Relaxed structures: I4/mmm MoSi2(001) on F-43m ZnS(110)

6 cells of MoSi2(001) on 3 of ZnS(110), with [100] along [1-1-2]; the film is strained by +2.8% and −3.0% in the plane and +0.5% along its normal. The learned potential PET-MAD placed the film on the substrate, for up to three pairs of terminations. DFT then relaxed up to 6 Å on each side of the interface, with the rest of the substrate held and the rest of the film rigid, and the same atoms of each slab alone.

The interface (18 Mo, 30 S, 36 Si and 30 Zn atoms), relaxed in r2SCAN+rVV10:
114
Lattice="3.7975 5.3705 0 -7.595 5.3705 0 0 0 43.2" pbc="T T F"
S -3.799 4.121 6.809
S -0.002 4.121 6.809
S -3.799 9.491 6.809
Zn -1.902 3.067 7.374
Zn 1.896 3.067 7.374
Zn -1.902 8.438 7.374
Zn -3.796 5.366 8.749
Zn 0.002 5.366 8.749
Zn -3.796 10.737 8.749
S -1.898 1.343 8.85
S -5.695 6.714 8.85
S -1.898 6.714 8.85
S -3.796 4.047 10.707
S 0.001 4.047 10.707
S -3.796 9.418 10.707
Zn -1.898 2.696 10.756
Zn 1.9 2.696 10.756
Zn -1.898 8.066 10.756
Zn 0 0 12.627
S -1.899 1.343 12.627
Zn -3.798 5.37 12.627
Zn 0 5.37 12.627
S -5.696 6.713 12.627
S -1.899 6.713 12.627
Zn -1.899 2.685 14.526
Zn 1.899 2.685 14.526
S -3.797 4.028 14.526
S 0 4.028 14.526
Zn -1.899 8.056 14.526
S -3.798 9.398 14.526
Zn 0 0 16.425
S -1.899 1.343 16.425
Zn -3.798 5.37 16.425
Zn 0 5.37 16.425
S -5.696 6.713 16.425
S -1.899 6.713 16.425
Zn -1.899 2.685 18.323
Zn 1.899 2.685 18.323
S -3.797 4.028 18.323
S 0 4.028 18.323
Zn -1.899 8.056 18.323
S -3.798 9.398 18.323
S -1.846 1.379 20.23
Zn -3.802 5.403 20.186
Zn 0.054 5.412 20.19
S -5.738 6.67 20.231
S -1.881 6.703 20.22
Zn -3.823 10.687 20.242
Zn -1.775 2.837 22.045
S -3.77 3.987 22.01
S 0.135 4.139 22.126
Zn -1.895 8.069 22.115
S -3.885 9.232 22.058
Zn -5.786 7.893 22.216
S -1.589 1.626 23.987
Zn -3.747 5.125 23.989
Zn 0.248 5.542 23.972
S -5.851 6.25 23.985
S -1.863 6.652 23.983
Zn -4.115 10.261 24.116
Si -4.429 8.855 26.106
Si -1.316 2.43 26.175
Si -3.724 4.263 26.168
Si 0.696 5.134 26.23
Si -6.173 6.156 26.237
Si -1.844 6.997 26.234
Mo 0.977 2.948 27.495
Mo -1.536 4.726 27.515
Mo 2.913 5.655 27.523
Mo -4.04 6.587 27.517
Mo 0.353 7.438 27.527
Mo -2.16 9.252 27.497
Si -3.753 4.323 28.743
Si -4.384 8.785 28.739
Si -1.229 2.507 28.777
Si 0.69 5.207 28.762
Si -6.264 6.095 28.784
Si -1.841 6.985 28.786
Si 1.002 2.967 30.09
Si -1.535 4.751 30.087
Si 2.899 5.648 30.092
Si -4.06 6.553 30.087
Si 0.367 7.448 30.092
Si -2.164 9.23 30.085
Mo -1.215 2.519 31.389
Mo -3.747 4.309 31.389
Mo 0.683 5.204 31.389
Mo -6.279 6.099 31.389
Mo -1.848 6.994 31.389
Mo -4.38 8.785 31.389
Si 1.001 2.967 32.663
Si -1.531 4.757 32.663
Si 2.899 5.652 32.663
Si -4.063 6.548 32.663
Si 0.368 7.442 32.663
Si -2.164 9.233 32.663
Si -1.214 2.516 33.97
Si -3.746 4.306 33.97
Si 0.684 5.201 33.97
Si -6.278 6.096 33.97
Si -1.847 6.992 33.97
Si -4.379 8.782 33.97
Mo 0.998 2.962 35.22
Mo -1.533 4.752 35.22
Mo 2.897 5.647 35.22
Mo -4.065 6.543 35.22
Mo 0.365 7.438 35.22
Mo -2.166 9.228 35.22
Si -1.214 2.515 36.468
Si -3.745 4.305 36.468
Si 0.685 5.2 36.468
Si -6.277 6.095 36.468
Si -1.846 6.99 36.468
Si -4.378 8.78 36.468

The strained slab of I4/mmm MoSi2(001) alone (18 Mo and 36 Si atoms), relaxed in r2SCAN+rVV10:
54
Lattice="3.7975 5.3705 0 -7.595 5.3705 0 0 0 24" pbc="T T F"
Si -1.203 2.47 6.911
Si -3.735 4.26 6.911
Si 0.696 5.155 6.911
Si -6.266 6.05 6.911
Si -1.836 6.945 6.911
Si -4.368 8.736 6.911
Mo 1.012 2.918 8.116
Mo -1.52 4.708 8.116
Mo 2.911 5.603 8.116
Mo -4.051 6.498 8.116
Mo 0.379 7.393 8.116
Mo -2.153 9.183 8.116
Si -1.203 2.47 9.4
Si -3.735 4.261 9.4
Si 0.695 5.156 9.4
Si -6.267 6.051 9.4
Si -1.836 6.946 9.4
Si -4.368 8.736 9.4
Si 1.01 2.919 10.705
Si -1.521 4.709 10.705
Si 2.909 5.604 10.705
Si -4.053 6.499 10.705
Si 0.377 7.394 10.705
Si -2.154 9.184 10.705
Mo -1.205 2.471 12.003
Mo -3.737 4.262 12.003
Mo 0.693 5.157 12.003
Mo -6.269 6.052 12.003
Mo -1.838 6.947 12.003
Mo -4.37 8.737 12.003
Si 1.011 2.92 13.277
Si -1.521 4.71 13.277
Si 2.909 5.605 13.277
Si -4.053 6.5 13.277
Si 0.378 7.395 13.277
Si -2.154 9.185 13.277
Si -1.204 2.469 14.583
Si -3.736 4.259 14.583
Si 0.694 5.154 14.583
Si -6.268 6.049 14.583
Si -1.837 6.944 14.583
Si -4.369 8.734 14.583
Mo 1.008 2.915 15.833
Mo -1.523 4.705 15.833
Mo 2.907 5.6 15.833
Mo -4.055 6.495 15.833
Mo 0.375 7.39 15.833
Mo -2.156 9.18 15.833
Si -1.203 2.467 17.082
Si -3.735 4.257 17.082
Si 0.695 5.152 17.082
Si -6.267 6.047 17.082
Si -1.836 6.942 17.082
Si -4.368 8.733 17.082
